Relaxed surfaces of LaNiGe2 (Cmcm)

Miller indices refer to the conventional cell with roughly a = 4.3 Å, b = 16.9 Å, c = 4.2 Å. A slab's termination, or an adsorbate's site, needn't be the most stable one. Unless it was free, the lattice is the bulk crystal's, which may come from another functional.

A (131) slab with H added as an adsorbate (Ge12HLa6Ni6), relaxed in RPBE with the first 13 atoms held:
25
Lattice="6.1422 0 0 1.4698 9.7158 0 0 0 22.6528" pbc="T T F"
Ni 5.436 4.278 7.108
Ge 7.023 8.429 7.118
La 2.278 5.47 7.257
Ge 0.945 2.556 7.368
Ge 3.747 2.605 7.37
Ge 5.302 6.597 7.481
La 3.835 9.483 7.605
Ni 5.392 0.894 8.089
Ni 2.365 2.924 9.434
Ge 3.912 7.067 9.729
La 5.431 4.102 9.846
Ge 0.775 1.215 10.062
Ge 3.985 1.221 10.091
La 6.94 8.05 10.286
Ge 2.344 5.078 10.435
Ni 3.852 9.224 10.8
Ni 5.524 1.629 12.016
La 2.372 2.625 12.568
Ge 0.946 5.551 12.65
Ge 5.401 9.653 12.74
Ge 2.291 9.511 12.813
Ge 5.338 3.758 13.029
La 3.965 6.76 12.967
Ni 6.795 7.792 13.321
H 5.798 7.337 14.433

A (131) slab with H added as an adsorbate (Ge12HLa6Ni6), relaxed in RPBE with the first 13 atoms held:
25
Lattice="6.1422 0 0 1.4698 9.7158 0 0 0 22.6528" pbc="T T F"
Ni 5.436 4.278 7.108
Ge 7.023 8.429 7.118
La 2.278 5.47 7.257
Ge 0.945 2.556 7.368
Ge 3.747 2.605 7.37
Ge 5.302 6.597 7.481
La 3.835 9.483 7.605
Ni 5.392 0.894 8.089
Ni 2.365 2.924 9.434
Ge 3.912 7.067 9.729
La 5.431 4.102 9.846
Ge 0.775 1.215 10.062
Ge 3.985 1.221 10.091
La 6.942 8.053 10.29
Ge 2.316 5.106 10.398
Ni 3.863 9.229 10.699
Ni 5.469 1.49 12.019
La 2.341 2.692 12.566
Ge 1.003 5.626 12.626
Ge 2.511 9.57 12.78
Ge 5.248 9.611 12.783
La 3.966 6.7 12.872
Ni 6.945 7.935 13.029
Ge 5.394 3.665 13.118
H 6.321 3.364 14.393

A (131) slab with H added as an adsorbate (Ge12HLa6Ni6), relaxed in RPBE with the first 13 atoms held:
25
Lattice="6.1422 0 0 1.4698 9.7158 0 0 0 22.6528" pbc="T T F"
Ni 5.436 4.278 7.108
Ge 7.023 8.429 7.118
La 2.278 5.47 7.257
Ge 0.945 2.556 7.368
Ge 3.747 2.605 7.37
Ge 5.302 6.597 7.481
La 3.835 9.483 7.605
Ni 5.392 0.894 8.089
Ni 2.365 2.924 9.434
Ge 3.912 7.067 9.729
La 5.431 4.102 9.846
Ge 0.775 1.215 10.062
Ge 3.985 1.221 10.091
La 6.955 8.06 10.319
Ge 2.311 5.086 10.428
Ni 3.881 9.227 10.699
Ni 5.519 1.455 12.096
La 2.455 2.687 12.559
Ge 1.045 5.612 12.773
Ge 2.559 9.531 12.796
Ge 5.245 9.579 12.804
Ge 5.488 3.661 12.93
La 4.005 6.641 12.874
Ni 6.957 7.931 13.064
H 4.335 4.241 13.992

A (131) slab with CO added as an adsorbate (CGe12La6Ni6O), relaxed in RPBE with the first 13 atoms held:
26
Lattice="6.1422 0 0 1.4698 9.7158 0 0 0 22.6528" pbc="T T F"
Ni 5.436 4.278 7.108
Ge 7.023 8.429 7.118
La 2.278 5.47 7.257
Ge 0.945 2.556 7.368
Ge 3.747 2.605 7.37
Ge 5.302 6.597 7.481
La 3.835 9.483 7.605
Ni 5.392 0.894 8.089
Ni 2.365 2.924 9.434
Ge 3.912 7.067 9.729
La 5.431 4.102 9.846
Ge 0.775 1.215 10.062
Ge 3.985 1.221 10.091
La 6.934 8.066 10.307
Ge 2.356 5.072 10.45
Ni 3.859 9.223 10.744
Ni 5.508 1.59 12.043
Ge 0.856 5.621 12.525
La 2.393 2.645 12.563
Ge 2.38 9.548 12.751
Ge 5.376 9.606 12.754
La 3.947 6.755 12.945
Ge 5.366 3.758 13.027
Ni 6.937 7.819 13.471
C 6.796 7.747 15.229
O 6.71 7.707 16.391
